Relaxed point defects in NbAlO3 (P21)

Each is one defect in a periodic cell, named by the atoms that it adds and removes. Nearby atoms may have rearranged, and its site needn't be the most stable one. Unless it was free, the lattice is the bulk crystal's, which may come from another functional.

One interstitial H atom (Al16HNb16O48, charge +1), loosely relaxed in r2SCAN:
81
Lattice="0 10.0687 0 -5.7431 5.0343 -7.3988 -5.8692 5.0343 7.4008" pbc="T T T"
O -6.463 7.394 -6.07
O -6.476 12.441 -6.105
O -5.124 5.118 -6.018
O -5.118 10.172 -6.008
Al -6.438 5.905 -4.846
Al -6.298 11.044 -4.72
Al -3.445 7.416 -4.328
Al -3.504 12.459 -4.341
O -7.911 11.505 -3.854
O -7.935 16.533 -3.858
O -5.097 11.999 -3.765
O -5.078 6.825 -3.685
O -6.444 9.478 -3.647
O -6.462 14.528 -3.642
O -3.64 3.967 -3.549
O -3.658 8.973 -3.549
Al -8.049 9.931 -3.07
Al -8.067 14.964 -3.053
H -5.027 6.161 -2.947
Al -5.273 13.52 -2.704
Al -5.244 8.652 -2.616
O -5.065 4.925 -1.351
O -6.397 7.673 -1.402
O -6.421 12.69 -1.392
O -2.201 4.997 -1.32
O -3.712 7.634 -1.289
O -7.994 10.041 -1.309
O -5.059 9.958 -1.293
O -2.216 10.039 -1.32
O -9.492 12.652 -1.274
O -3.7 12.66 -1.285
O -8.006 15.073 -1.303
O -9.483 17.682 -1.282
Nb -2.167 6.723 -0.096
Nb -10.884 11.721 -0.056
Nb -7.971 11.765 -0.073
Nb -2.168 11.77 -0.092
Nb -10.887 16.763 -0.062
Nb -7.968 16.8 -0.08
Nb -0.716 4.183 0.043
Nb -5.081 6.711 -0.023
Nb -0.711 9.205 0.02
Nb -5.077 11.747 -0.03
Nb -6.524 14.254 0.048
Nb -3.631 4.219 0.077
Nb -9.439 9.244 0.074
Nb -6.528 9.221 0.067
Nb -3.624 9.257 0.101
Nb -9.439 14.277 0.092
O -2.1 5.108 1.278
O -6.545 7.413 1.326
O -3.583 7.525 1.317
O -7.921 10.138 1.288
O -2.062 10.148 1.304
O -6.544 12.444 1.326
O -9.427 12.547 1.335
O -3.587 12.567 1.315
O -7.908 15.174 1.286
O -9.409 17.591 1.303
O -5.18 5.139 1.395
O -5.176 10.182 1.411
Al -6.361 6.019 2.705
Al -6.337 11.046 2.716
Al -3.554 7.403 3.079
Al -3.559 12.462 3.077
O -8.004 16.551 3.546
O -5.154 6.969 3.649
O -7.982 11.494 3.572
O -5.155 12.023 3.648
O -6.503 9.485 3.748
O -6.544 14.528 3.744
O -3.688 3.97 3.852
O -3.684 8.983 3.854
Al -8.097 9.897 4.325
Al -8.137 14.976 4.32
Al -5.312 8.523 4.697
Al -5.331 13.579 4.679
O -6.485 7.655 6.002
O -6.489 12.684 5.987
O -5.125 4.883 6.065
O -5.122 9.915 6.084

One interstitial H atom (Al16HNb16O48, charge -1), loosely relaxed in r2SCAN:
81
Lattice="0 10.0687 0 -5.7431 5.0343 -7.3988 -5.8692 5.0343 7.4008" pbc="T T T"
O -6.48 7.369 -6.104
O -6.479 12.413 -6.088
O -5.125 5.118 -5.996
O -5.118 10.144 -6.004
Al -6.185 6.04 -4.676
Al -6.31 11.013 -4.714
Al -3.359 7.626 -4.285
Al -3.494 12.342 -4.311
O -7.866 16.554 -3.874
O -5.017 7.026 -3.775
O -7.925 11.537 -3.847
O -5.121 11.977 -3.76
O -6.531 9.484 -3.662
O -6.399 14.54 -3.638
O -3.606 3.861 -3.544
O -3.842 9.152 -3.402
Al -8.081 9.973 -3.051
Al -7.993 14.991 -3.08
Al -5.348 8.531 -2.721
Al -5.236 13.519 -2.696
O -6.426 7.636 -1.398
O -2.18 9.978 -1.376
O -6.423 12.669 -1.387
O -5.054 4.858 -1.312
O -2.197 4.961 -1.317
O -3.666 7.567 -1.278
O -5.125 9.915 -1.278
O -8.011 10.028 -1.291
O -9.486 12.632 -1.288
O -3.707 12.629 -1.288
O -7.991 15.061 -1.325
O -9.503 17.683 -1.281
Nb -2.158 6.697 -0.094
Nb -7.976 11.748 -0.053
Nb -2.162 11.714 -0.125
Nb -7.965 16.783 -0.087
Nb -0.713 4.147 0.042
Nb -5.068 6.672 -0.049
Nb -3.629 9.217 0.038
Nb -0.72 9.193 0.033
Nb -10.878 11.711 -0.047
Nb -5.08 11.701 -0.04
Nb -10.883 16.742 -0.044
Nb -3.625 4.186 0.088
Nb -9.428 9.223 0.125
Nb -6.528 9.189 0.075
Nb -6.518 14.233 0.055
Nb -9.434 14.253 0.074
O -2.135 10.095 1.237
O -7.929 15.169 1.226
O -2.088 5.082 1.289
O -6.523 7.376 1.324
O -3.576 7.512 1.302
O -7.903 10.118 1.308
O -6.522 12.416 1.324
O -9.435 12.542 1.31
O -3.58 12.519 1.303
O -9.402 17.548 1.328
O -5.171 5.127 1.405
O -5.175 10.147 1.402
Al -6.38 11.056 2.735
Al -6.276 6.05 2.768
H -7.905 13.6 2.926
Al -3.514 7.484 3.056
Al -3.527 12.435 3.06
O -7.965 16.455 3.507
O -5.096 7.055 3.642
O -8.032 11.424 3.569
O -5.132 12.009 3.646
O -6.501 9.482 3.764
O -3.642 3.931 3.857
O -3.643 9.047 3.852
O -6.295 14.685 3.886
Al -8.064 14.78 4.173
Al -8.127 9.87 4.32
Al -5.286 8.557 4.707
Al -5.237 13.555 4.737
O -6.469 7.635 5.988
O -6.463 12.669 5.992
O -5.075 4.869 6.134
O -5.121 9.905 6.079
